Relaxed structures: amorphous SiO2/HfO2 with an oxide layer of 50% In and 50% P

Each slab has the added oxide between SiO2 below and HfO2 above. Learned potentials melted, quenched and relaxed it. DFT then relaxed only its middle, for up to 12 steps.

A slab (Hf24In4O112P4Si24), relaxed in r2SCAN:
168
Lattice="10.5 0 0 0 10.5 0 0 0 30" pbc="T T F"
O 9.98 6.447 5.346
O 8.835 9.25 5.367
O 1.002 4.284 5.693
O 8.344 1.584 5.774
Si 9.176 7.733 5.985
O 4.013 0.08 6.148
O 3.7 4.014 6.11
O 8.813 4.104 6.088
O 5.351 8.254 6.141
O 2.123 1.965 6.213
Si 10.143 5.045 6.187
O 7.734 7.048 6.177
Si 8.335 0.041 6.296
O 6.27 3.27 6.358
Si 2.203 3.553 6.518
Si 7.845 2.907 6.609
O 1.362 9.98 6.572
O 6.756 10.362 6.635
O 5.545 5.747 6.728
Si 2.582 0.539 6.801
Si 5.262 9.753 6.764
Si 5.084 4.227 6.926
Si 6.294 7.138 6.858
O 10.095 8.07 7.282
O 9.394 0.018 7.551
Si 0.196 9.522 7.637
O 10.331 5.324 7.789
O 1.98 3.914 8.106
O 7.871 2.614 8.224
O 2.798 0.661 8.4
O 6.611 7.559 8.405
O 4.989 9.603 8.351
O 4.756 4.007 8.496
Si 0.583 4.335 8.836
O 10.26 2.956 9.009
O 0.914 9.46 9.086
Si 5.556 8.395 9.281
Si 8.786 2.7 9.508
O 4.385 7.333 9.665
Si 2.096 10.39 9.69
Si 4.609 3.755 10.108
O 8.818 1.306 10.271
O 0.752 4.991 10.281
O 5.081 2.208 10.455
O 8.361 3.907 10.513
O 3.087 4.07 10.533
O 2.987 9.3 10.453
O 6.153 9 10.644
O 1.562 0.858 10.893
Si 3.441 7.821 10.894
O 2.35 6.71 11.144
Si 2.072 5.13 11.21
O 5.376 4.652 11.258
Si 5.577 1.473 11.824
O 7.022 0.724 11.87
Si 8.574 1.122 11.854
Si 8.605 4.034 12.119
Si 5.456 9.189 12.108
O 4.711 0.161 12.194
O 4.304 8.059 12.241
O 9.852 0.263 12.327
Si 0.843 0.938 12.345
O 9.945 4.719 12.635
O 8.631 2.509 12.687
O 0.835 2.473 12.829
Si 5.845 4.326 12.799
O 1.959 4.784 12.79
O 7.389 4.804 12.777
O 5.628 2.649 12.971
O 6.617 8.799 13.179
Si 0.684 3.997 13.406
O 1.59 0.103 13.548
O 5.332 4.95 14.163
O 7.677 0.09 14.618
P 6.688 9.403 14.632
O 5.301 10.032 14.887
O 0.44 4.096 15
P 1.387 0.466 15.069
O 10.472 0.986 15.307
In 6.166 1.436 15.352
O 2.431 1.532 15.377
O 7.546 3.085 15.467
O 7.101 8.27 15.548
O 1.608 9.661 15.834
In 9.508 2.714 15.911
Hf 6.106 4.502 16.015
O 9.302 6.335 16.154
O 4.975 2.872 16.268
O 4.512 5.628 16.654
Hf 0.334 5.601 16.994
In 8.62 8.077 16.971
O 2.254 6.575 17.087
In 3.191 2.16 17.159
O 6.268 0.423 17.258
O 2.468 4.207 17.304
O 8.716 10.162 17.435
O 10.177 3.761 17.535
P 3.3 5.491 17.516
Hf 2.115 8.861 17.646
O 7.032 5.081 17.688
O 0.191 7.841 17.878
O 3.139 0.179 18.025
P 7.574 0.483 18.017
O 7.973 1.974 18.209
O 3.765 8.108 18.337
O 7.472 7.612 18.707
O 0.55 1.687 18.859
O 3.766 5.517 19.026
O 3.991 2.391 19.058
O 0.247 5.6 19.051
O 7.285 0.059 19.491
Hf 0.108 3.547 19.547
O 1.468 9.204 19.542
Hf 7.324 5.544 19.553
Hf 4.003 0.429 19.867
O 8.638 4.025 20.025
Hf 0.243 7.458 19.984
Hf 4.032 7.52 20.141
Hf 0.341 0.304 20.193
Hf 7.364 2.395 20.208
O 6.033 4.047 20.156
O 1.944 3.843 20.35
Hf 7.462 8.667 20.34
O 9.446 9.208 20.257
O 5.108 9.276 20.306
Hf 3.872 3.781 20.388
O 5.833 6.705 20.661
O 8.872 6.746 20.698
O 2.134 6.918 20.728
O 2.257 0.88 20.79
O 5.556 1.489 20.772
O 9.19 1.501 20.765
O 0.375 2.741 22.34
O 3.873 2.74 22.343
O 7.378 2.744 22.345
O 0.38 7.99 22.352
O 3.888 7.994 22.351
O 7.384 7.995 22.355
O 0.38 0.216 22.534
O 3.879 0.218 22.54
O 7.38 0.221 22.547
O 0.38 5.47 22.538
O 3.879 5.47 22.538
O 7.379 5.471 22.545
Hf 2.129 1.335 22.825
Hf 5.629 1.336 22.831
Hf 9.131 1.336 22.828
Hf 2.13 6.586 22.833
Hf 5.631 6.587 22.837
Hf 9.131 6.589 22.838
Hf 0.377 3.999 23.923
Hf 3.876 4 23.924
Hf 7.378 4.001 23.929
Hf 0.382 9.254 23.93
Hf 3.881 9.252 23.932
Hf 7.381 9.253 23.936
O 2.126 2.71 24.293
O 5.627 2.71 24.298
O 9.128 2.712 24.297
O 2.133 7.961 24.302
O 5.631 7.963 24.307
O 9.132 7.962 24.31
O 2.128 5.15 24.354
O 5.625 5.15 24.36
O 9.13 5.151 24.358
O 2.128 10.403 24.356
O 5.628 10.403 24.36
O 9.135 10.404 24.358

A slab (Hf24In4O112P4Si24), relaxed in r2SCAN:
168
Lattice="10.5 0 0 0 10.5 0 0 0 29" pbc="T T F"
O 6.786 10.088 5.02
O 1.712 0.873 5.148
O 9.535 0.22 5.225
O 4.285 0.281 5.213
O 4.627 8.132 5.279
O 4.343 5.45 5.527
O 7.779 2.079 5.579
O 3.583 2.873 5.572
O 2.183 6.984 5.594
Si 5.308 9.598 5.63
Si 8.001 0.454 5.758
Si 3.167 1.306 5.78
O 9.868 6.897 5.904
Si 0.483 0.132 5.96
Si 3.774 6.914 5.991
O 8.024 4.979 6.171
O 0.832 9.074 6.233
Si 4.42 4.039 6.354
Si 0.841 7.464 6.382
Si 7.532 3.424 6.503
O 5.934 3.531 6.561
Si 8.569 6.41 6.793
O 7.524 7.674 7.035
O 5.565 9.463 7.227
O 7.997 10.326 7.287
O 0.487 0.898 7.406
O 3.092 1.121 7.386
O 3.866 6.94 7.635
Si 7.041 9.083 7.789
O 8.294 2.97 7.854
O 3.903 4.361 7.869
O 1.005 6.893 7.906
O 9.058 6.115 8.304
Si 1.804 0.98 8.351
Si 3.947 5.738 8.742
Si 0.042 6.226 9.004
O 1.519 2.329 9.195
O 0.815 4.84 9.271
O 6.811 9.155 9.387
O 1.969 10.273 9.377
Si 8.301 2.633 9.452
O 5.339 5.37 9.549
O 6.884 3.2 9.92
O 2.91 6.162 9.946
Si 0.702 3.444 10.025
O 8.463 1.108 10.059
O 9.592 3.317 10.127
O 4.783 7.769 10.244
O 0.015 7.09 10.346
O 4.38 10.318 10.313
Si 5.54 9.168 10.386
Si 6.021 4.375 10.625
Si 2.802 10.178 10.756
O 10.048 9.645 10.898
Si 3.416 7.31 10.963
O 2.553 8.644 11.269
Si 9.22 0.449 11.352
O 1.368 3.336 11.519
O 4.907 3.56 11.506
Si 9.934 8.117 11.474
O 7.002 5.128 11.627
O 8.345 7.914 11.622
O 2.322 0.792 11.848
O 6.051 9.153 11.92
O 10.279 1.42 12.078
O 5.78 1.173 12.321
Si 1.274 1.95 12.362
O 3.814 6.674 12.409
O 8.159 0.137 12.565
Si 5.197 2.614 12.78
In 7.558 6.579 12.822
Si 6.593 10.396 12.77
O 0.199 7.931 12.881
O 3.865 2.416 13.648
O 1.987 5.573 13.729
P 3.371 6.177 13.809
O 6.309 3.166 13.858
O 1.297 2.324 13.973
O 8.918 5.663 14.116
O 4.507 5.231 14.275
O 6.21 9.889 14.324
In 0.272 6.606 14.396
O 6.406 7.314 14.431
In 7.907 3.97 14.721
O 9.546 2.801 14.917
O 3.479 7.28 14.875
P 6.429 8.635 15.197
P 0.51 2.681 15.27
In 4.502 3.2 15.396
O 7.94 8.816 15.724
O 1.038 3.974 15.932
O 7.978 0.843 16.115
O 6.517 4.83 16.098
Hf 4.821 6.297 16.204
O 0.746 7.42 16.171
O 0.768 1.526 16.253
O 5.489 8.457 16.353
O 5.442 1.834 16.522
O 3.677 4.666 16.615
P 8.351 10.017 16.685
O 9.736 9.761 17.223
O 3.213 6.833 17.665
O 2.923 2.594 17.842
O 8.224 2.967 17.792
Hf 1.97 4.539 17.773
O 8.53 6.215 17.805
Hf 1.465 7.933 17.84
Hf 6.677 1.522 17.889
Hf 7.176 4.802 18.027
O 2.398 9.861 17.958
O 7.451 9.932 17.981
Hf 1.47 1.197 18.132
O 5.598 6.029 18.193
O 0.817 6.01 18.617
O 0.608 3.225 18.655
O 5.9 3.325 18.88
O 5.138 0.862 19.121
O 0.007 8.356 19.226
O 10.412 0.874 19.338
Hf 4.122 2.702 19.449
Hf 9.486 6.549 19.439
Hf 9.047 9.772 19.42
Hf 9.35 2.718 19.455
Hf 4.187 6.676 19.466
O 5.185 8.359 19.479
Hf 3.9 9.805 19.456
O 3.155 4.614 19.661
O 7.978 1.158 19.893
O 8.376 4.62 19.894
O 2.675 8.065 19.939
O 2.706 1.123 19.96
O 8.124 8.056 19.993
O 3.983 2.858 21.571
O 9.234 2.854 21.567
O 3.984 6.356 21.57
O 9.233 6.353 21.568
O 3.983 9.855 21.57
O 9.233 9.852 21.568
O 1.455 2.854 21.766
O 6.706 2.853 21.765
O 1.456 6.356 21.765
O 6.704 6.353 21.763
O 1.455 9.856 21.765
O 6.704 9.854 21.763
Hf 7.818 1.103 22.05
Hf 2.567 1.105 22.054
Hf 2.568 4.607 22.054
Hf 7.819 4.604 22.05
Hf 2.569 8.106 22.053
Hf 7.818 8.104 22.05
Hf 5.233 2.854 23.155
Hf 10.481 2.853 23.154
Hf 5.231 6.353 23.154
Hf 10.48 6.353 23.153
Hf 5.232 9.853 23.155
Hf 10.482 9.852 23.154
O 3.934 1.107 23.528
O 9.183 1.106 23.525
O 3.934 4.61 23.53
O 9.184 4.605 23.526
O 3.935 8.106 23.529
O 9.184 8.104 23.526
O 1.126 1.103 23.578
O 6.376 1.103 23.576
O 1.125 4.604 23.576
O 6.376 4.603 23.576
O 1.126 8.104 23.578
O 6.377 8.103 23.574

A slab (Hf24In4O112P4Si24), relaxed in r2SCAN:
168
Lattice="10.5 0 0 0 10.5 0 0 0 30" pbc="T T F"
O 10.209 9.089 5.473
O 5.078 9.391 5.538
O 7.659 10.104 5.464
O 9.969 1.146 5.561
O 5.818 1.536 5.578
O 4.571 6.675 5.654
O 2.568 8.235 5.674
O 1.618 2.688 5.824
Si 6.171 0 6.04
O 4.926 4.071 6.025
Si 9.177 10.267 5.994
O 2.42 5.132 6.065
Si 4.148 8.184 6.128
O 7.561 3.459 6.213
Si 1.2 8.951 6.188
O 1.77 10.483 6.199
Si 0.911 1.338 6.33
Si 6.017 2.934 6.418
Si 4.015 5.354 6.443
Si 1.333 4.062 6.659
O 10.188 4.301 6.665
Si 8.727 3.839 7.302
O 0.701 8.116 7.492
O 9.097 10.41 7.634
O 6.209 0.022 7.669
O 4.386 8.223 7.75
O 0.667 1.459 7.929
O 5.759 2.565 7.988
O 4.184 5.686 8.052
O 1.819 3.884 8.18
O 8.077 5.046 8.164
O 8.884 2.545 8.276
Si 9.695 1.157 8.52
Si 5.887 1.155 8.779
Si 4.749 7.035 8.811
O 6.361 6.863 9.021
Si 0.97 7.788 9.027
O 1.228 6.203 9.195
O 2.218 8.739 9.44
Si 7.338 5.638 9.456
O 4.537 0.749 9.589
Si 1.679 4.694 9.562
O 7.024 1.294 9.937
O 9.845 0.79 10.068
O 10.272 8.197 10.051
O 6.363 4.633 10.282
O 4.076 7.234 10.279
O 0.552 3.858 10.393
O 8.581 5.979 10.441
O 2.939 4.794 10.575
Si 2.962 8.304 10.814
Si 4.225 0.502 11.168
O 3.785 9.481 11.499
Si 6.964 1.409 11.568
Si 9.806 0.678 11.668
O 3.064 1.483 11.652
Si 0.102 8.253 11.654
O 1.698 7.859 11.772
Si 6.323 4.364 11.886
O 5.594 0.705 12.034
Si 0.443 3.554 11.972
Si 8.829 5.826 12.035
O 7.005 2.921 12.112
O 8.277 0.693 12.166
Si 3.223 4.773 12.178
O 10.46 9.791 12.172
O 0.147 1.967 12.289
O 4.774 4.304 12.358
O 9.596 7.218 12.423
O 9.824 4.599 12.498
O 7.328 5.463 12.611
O 1.941 3.74 12.683
O 3.015 6.067 13.08
In 2.527 1.645 13.558
O 2.477 10.327 14.522
O 3.889 2.748 14.771
O 0.684 7.621 14.826
O 9.405 2.365 14.945
Hf 2.375 6.697 14.902
O 6.864 1.991 15.19
O 3.629 8.254 15.241
O 1.585 2.411 15.424
O 2.49 4.743 15.429
P 8.12 2.743 15.648
P 2.854 3.308 15.744
O 7.876 4.246 15.676
P 3.228 9.676 15.679
O 4.414 10.482 16.146
O 7.322 9.501 16.348
O 10.163 10.077 16.312
In 0.059 1.499 16.538
O 6.643 7.059 16.491
In 6.228 0.703 16.643
Hf 0.29 8.337 16.651
O 1.865 6.808 16.928
O 2.268 9.555 16.917
O 8.377 2.182 17.147
O 3.228 3.164 17.201
P 7.355 8.244 17.184
In 7.643 5.492 17.299
O 8.846 7.713 17.344
O 0.796 1.593 18.499
O 6.306 4.361 18.522
O 6.228 1.371 18.587
O 8.881 4.512 18.57
O 6.696 8.457 18.553
O 0.89 8.314 18.731
O 1.095 4.666 18.768
Hf 2.215 6.449 18.843
O 3.358 1.093 18.935
Hf 7.637 2.89 19.013
Hf 2.497 3.048 19.133
O 3.662 7.932 19.106
Hf 2.579 9.751 19.113
O 3.59 5.064 19.242
O 9.294 10.021 20.006
Hf 5.247 4.64 20.235
Hf 10.18 4.761 20.176
Hf 5.449 8.373 20.215
Hf 5.028 1.135 20.262
Hf 10.394 1.137 20.28
O 9.176 2.761 20.293
O 9.184 6.538 20.252
Hf 10.14 8.229 20.337
O 4.024 2.942 20.465
O 4.028 9.866 20.519
O 1.228 2.926 20.749
O 6.506 2.952 20.721
O 1.227 6.533 20.68
O 6.063 6.474 20.682
O 1.309 10.036 20.684
O 6.455 10.033 20.775
O 0.038 1.227 22.366
O 5.289 1.229 22.37
O 0.043 4.73 22.369
O 5.292 4.727 22.369
O 0.041 8.231 22.369
O 5.292 8.23 22.371
O 2.567 1.229 22.568
O 7.817 1.228 22.566
O 2.57 4.727 22.567
O 7.82 4.728 22.564
O 2.57 8.229 22.567
O 7.818 8.228 22.573
Hf 1.456 2.978 22.853
Hf 6.705 2.978 22.853
Hf 1.458 6.478 22.853
Hf 6.707 6.477 22.855
Hf 1.456 9.977 22.852
Hf 6.706 9.978 22.856
Hf 4.041 1.228 23.957
Hf 9.293 1.227 23.954
Hf 4.044 4.726 23.956
Hf 9.292 4.727 23.954
Hf 4.043 8.228 23.956
Hf 9.296 8.227 23.957
O 0.088 2.977 24.324
O 5.339 2.977 24.326
O 0.09 6.479 24.325
O 5.34 6.476 24.327
O 0.091 9.979 24.326
O 5.339 9.979 24.328
O 2.897 2.978 24.382
O 8.148 2.978 24.377
O 2.899 6.479 24.378
O 8.149 6.475 24.381
O 2.898 9.978 24.379
O 8.15 9.98 24.381

A slab (Hf24In4O112P4Si24), relaxed in r2SCAN:
168
Lattice="10.5 0 0 0 10.5 0 0 0 30" pbc="T T F"
O 7.376 3.233 5.158
O 6.539 0.26 5.566
Si 7.037 1.801 5.943
O 9.09 5.178 6.058
O 6.461 5.6 6.112
Si 7.638 4.477 6.199
O 8.537 1.467 6.471
O 10.352 9.984 6.527
O 4.227 7.091 6.572
O 6.605 8.215 6.63
O 5.668 2.308 6.683
O 0.634 2.072 6.751
O 10.481 7.232 6.786
Si 6.073 9.755 6.782
Si 5.798 6.813 6.941
O 4.453 9.65 6.919
Si 9.944 0.983 7.057
O 3.15 3.108 7.148
O 2.06 8.692 7.053
O 0.946 4.693 7.16
Si 10.15 5.696 7.183
Si 0.469 8.68 7.303
Si 3.575 8.362 7.389
Si 1.544 3.213 7.489
O 7.687 3.846 7.697
Si 4.573 2.698 7.809
O 6.627 10.364 8.198
O 5.784 6.479 8.548
O 9.738 0.863 8.658
O 5.279 3.87 8.723
O 9.519 5.755 8.677
O 4.537 1.378 8.764
O 0.088 8.867 8.885
O 3.736 7.984 8.978
O 1.504 2.949 9.076
Si 6.876 3.673 9.081
Si 5.978 0.838 9.33
O 6.951 2.127 9.608
Si 4.594 6.773 9.639
Si 0.083 10.343 9.61
O 1.596 0.472 9.815
O 3.684 5.456 10.019
O 7.63 4.636 10.15
Si 8.924 5.672 10.162
Si 1.908 1.999 10.329
O 3.377 2.705 10.638
O 5.66 0.149 10.776
O 8.452 7.084 10.829
O 9.736 10.234 10.937
O 5.229 7.33 10.989
Si 3.747 4.208 11.066
O 10.171 5.128 11.06
O 1.034 2.198 11.651
O 5.199 4.29 11.91
Si 4.887 0.036 12.224
O 3.318 0.273 12.267
O 2.889 4.547 12.429
Si 8.339 7.432 12.441
Si 9.774 10.136 12.549
Si 10.417 5.346 12.649
Si 5.391 7.526 12.577
O 8.62 8.987 12.815
O 5.163 9.078 12.922
O 9.566 1.224 13.042
O 1.188 6.36 13.012
O 6.869 7.11 12.995
Si 0.344 2.279 13.112
O 0.619 9.57 13.126
O 9.201 6.27 13.166
O 5.594 1.084 13.307
In 6.275 3.026 13.291
O 0.084 3.883 13.283
Si 4.177 4.921 13.362
O 4.434 6.503 13.387
In 2.32 10.196 14.011
O 7.912 3.947 14.1
O 1.331 1.713 14.315
O 4.781 3.952 14.449
P 1.572 6.894 14.43
O 2.463 8.097 14.415
O 7.433 1.74 14.983
O 2.325 5.706 15.103
O 0.222 7.113 15.168
P 8.232 3.045 15.319
O 9.747 2.86 15.43
In 5.54 0.84 15.546
O 3.665 10.497 15.706
O 8.849 9.617 16.079
Hf 0.797 1.775 16.331
O 1.081 10.139 16.26
O 7.691 3.601 16.631
O 2.28 3.163 16.816
Hf 10.224 8.139 16.798
O 5.165 2.29 16.961
In 2.21 5.515 17.15
O 4.281 8.038 17.205
P 8.61 0.051 17.259
O 9.501 1.292 17.314
O 7.126 0.501 17.377
O 1.594 7.728 17.355
Hf 2.683 9.486 17.393
O 9.146 6.935 17.857
O 1.668 1.168 18.216
Hf 3.514 2.264 18.196
Hf 6.812 2.604 18.202
O 6.305 6.778 18.155
P 4.854 7.186 18.329
O 4.026 5.833 18.445
O 4.131 0.239 18.522
O 0.791 5.102 18.46
O 9.034 9.707 18.496
O 7.779 4.191 19.144
O 5.192 3.127 19.31
Hf 7.994 6.318 19.326
O 2.029 9.388 19.39
O 7.787 1.696 19.749
O 2.75 3.4 19.7
O 4.651 7.969 19.653
Hf 1.055 0.51 20.035
Hf 1.07 4.499 20.24
O 7.837 8.034 20.217
O 10.478 2.721 20.276
Hf 4.206 9.828 20.308
Hf 7.957 9.949 20.347
Hf 4.407 4.693 20.366
Hf 8.625 3.299 20.678
O 9.554 5.315 20.734
O 6.045 0.015 20.787
O 6.126 5.583 20.817
O 9.744 0.183 20.906
O 2.804 0.723 20.933
O 2.675 5.636 20.915
O 0.943 4.336 22.509
O 4.437 4.337 22.507
O 7.94 4.341 22.503
O 0.937 9.587 22.505
O 4.446 9.588 22.503
O 7.936 9.589 22.506
O 0.939 1.612 22.705
O 4.442 1.612 22.699
O 7.94 1.617 22.69
O 0.942 6.862 22.701
O 4.44 6.864 22.697
O 7.939 6.865 22.698
Hf 2.689 0.5 22.988
Hf 6.192 0.497 22.988
Hf 9.687 0.499 22.989
Hf 2.69 5.747 22.993
Hf 6.189 5.749 22.988
Hf 9.689 5.75 22.988
Hf 0.94 3.085 24.093
Hf 4.442 3.082 24.09
Hf 7.94 3.083 24.084
Hf 0.94 8.333 24.088
Hf 4.441 8.333 24.088
Hf 7.939 8.334 24.089
O 2.691 1.934 24.516
O 6.194 1.932 24.513
O 9.685 1.935 24.516
O 2.689 4.375 24.467
O 6.188 4.374 24.458
O 9.688 4.377 24.46
O 2.691 7.186 24.516
O 6.188 7.183 24.515
O 9.69 7.185 24.514
O 2.69 9.626 24.457
O 6.189 9.626 24.464
O 9.685 9.627 24.461

A slab (Hf24In4O112P4Si24), relaxed in r2SCAN:
168
Lattice="10.5 0 0 0 10.5 0 0 0 30" pbc="T T F"
O 6.931 1.698 5.293
O 6.355 4.455 5.522
O 7.755 9.486 5.517
O 8.863 3.273 5.642
O 6.727 7.056 5.792
Si 7.271 3.165 5.937
O 9.401 7.14 5.88
Si 6.895 0.259 6.094
O 0.881 2.665 6.13
O 5.298 10.439 6.096
O 4.234 6.1 6.207
Si 8.002 7.991 6.179
Si 5.842 5.8 6.338
O 1.516 6.285 6.346
O 3.029 1.208 6.715
O 3.01 3.944 6.737
Si 10.006 3.238 6.779
Si 2.876 5.554 6.931
Si 10.464 6.344 6.886
Si 2.219 2.569 7.049
O 10.113 4.796 7.225
Si 4.367 0.51 7.3
O 7.133 3.147 7.549
O 7.339 0.576 7.653
O 8.03 8.326 7.763
O 6.109 5.636 7.925
O 9.803 2.257 8.097
O 5.075 1.674 8.203
O 10.271 7.116 8.31
O 4.183 9.731 8.262
Si 6.678 1.872 8.42
O 2.779 5.827 8.53
O 1.797 2.549 8.629
Si 8.895 7.682 8.968
Si 0.351 2.064 9.364
Si 6.402 5.932 9.453
O 7.858 6.612 9.663
Si 3.447 6.586 9.825
Si 4.032 9.435 9.829
O 5.069 6.718 9.898
O 10.193 0.685 9.992
O 6.984 2.088 9.998
O 3.049 8.159 9.967
O 9.303 8.746 10.087
O 6.342 4.544 10.229
O 3.338 0.211 10.539
O 5.541 9.305 10.458
O 0.586 2.949 10.698
O 4.606 2.594 10.937
Si 6.133 3.138 10.93
Si 9.395 10.11 10.948
O 2.952 5.776 11.1
O 7.813 10.415 11.419
Si 3.903 1.292 11.603
Si 6.306 9.896 11.759
Si 1.219 2.816 12.189
O 2.537 1.819 12.327
O 10.299 9.935 12.27
O 5.201 0.498 12.355
O 6.559 3.45 12.476
Si 2.871 5.323 12.64
O 1.664 4.272 12.703
O 6.551 8.635 12.818
O 10.454 2.397 13.106
O 4.233 4.525 13.056
O 6.269 6.142 13.052
Si 5.797 4.571 13.375
O 10.022 7.583 13.363
O 2.658 6.553 13.629
Si 10.46 9.094 13.662
P 6.288 7.501 13.859
O 8.923 4.533 14.036
O 1.498 9.118 14.239
Si 9.738 3.187 14.338
O 4.949 7.798 14.498
In 9.242 6.387 14.746
O 9.511 9.771 14.81
O 6.074 4.283 14.934
O 7.385 7.403 14.886
Hf 2.916 7.99 14.954
O 8.934 2.075 15.177
O 0.573 3.752 15.212
O 1.328 1.418 15.751
O 5.406 2.045 15.919
O 3.621 9.619 16.088
Hf 9.155 0.453 16.275
P 1.147 2.844 16.327
P 5.837 3.468 16.255
O 2.189 6.882 16.489
O 10.199 7.026 16.52
In 5.373 0.079 16.834
O 2.491 3.358 16.8
O 7.188 3.512 16.97
O 4.814 4.278 17.062
O 7.416 10.284 17.087
In 2.208 0.201 17.19
P 0.921 6.624 17.338
O 0.056 2.733 17.389
O 0.089 10.189 17.502
O 0.773 5.202 17.846
O 4.021 0.783 18.323
O 5.383 8.651 18.315
Hf 3.506 3.707 18.612
O 1.156 7.5 18.64
In 7.204 3.687 19.019
O 8.967 7.86 18.956
O 8.924 2.513 19.122
O 1.811 2.679 19.227
Hf 7.187 8.949 19.196
O 2.044 9.981 19.238
O 5.315 3.062 19.288
Hf 10.499 3.814 19.265
Hf 10.489 9.295 19.348
O 8.559 5.069 19.534
O 3.043 5.345 19.551
O 8.64 10.289 19.586
Hf 4.035 9.424 19.659
O 5.968 10.319 20.134
O 0.301 5.412 20.582
Hf 1.925 6.612 20.57
Hf 9.017 6.679 20.608
Hf 1.961 1.288 20.697
Hf 8.993 1.383 20.727
Hf 5.237 1.61 20.725
O 0.221 0.214 20.813
O 7.322 7.874 20.938
O 3.41 7.986 20.918
O 0.174 7.959 21.042
O 3.666 0.259 21.104
O 7.146 2.434 21.098
O 0.086 2.716 21.1
O 3.548 2.744 21.115
O 1.879 1.509 22.762
O 5.382 1.51 22.761
O 8.878 1.503 22.759
O 1.874 6.758 22.76
O 5.38 6.76 22.757
O 8.883 6.753 22.758
O 5.379 4.035 22.948
O 5.379 9.286 22.949
O 1.88 4.034 22.95
O 8.879 4.029 22.954
O 1.88 9.284 22.951
O 8.881 9.28 22.951
Hf 0.13 2.915 23.243
Hf 3.629 2.918 23.243
Hf 7.128 2.916 23.244
Hf 0.129 8.164 23.244
Hf 3.628 8.17 23.24
Hf 7.129 8.167 23.238
Hf 8.88 0.249 24.342
Hf 1.88 0.251 24.343
Hf 5.38 0.252 24.342
Hf 1.879 5.502 24.342
Hf 5.38 5.503 24.339
Hf 8.88 5.501 24.342
O 0.127 1.541 24.714
O 3.63 1.543 24.713
O 7.13 1.543 24.718
O 0.127 6.791 24.719
O 3.628 6.794 24.71
O 7.129 6.794 24.71
O 0.131 4.35 24.769
O 3.63 4.353 24.768
O 7.127 4.353 24.769
O 0.13 9.6 24.77
O 3.631 9.601 24.77
O 7.128 9.601 24.765
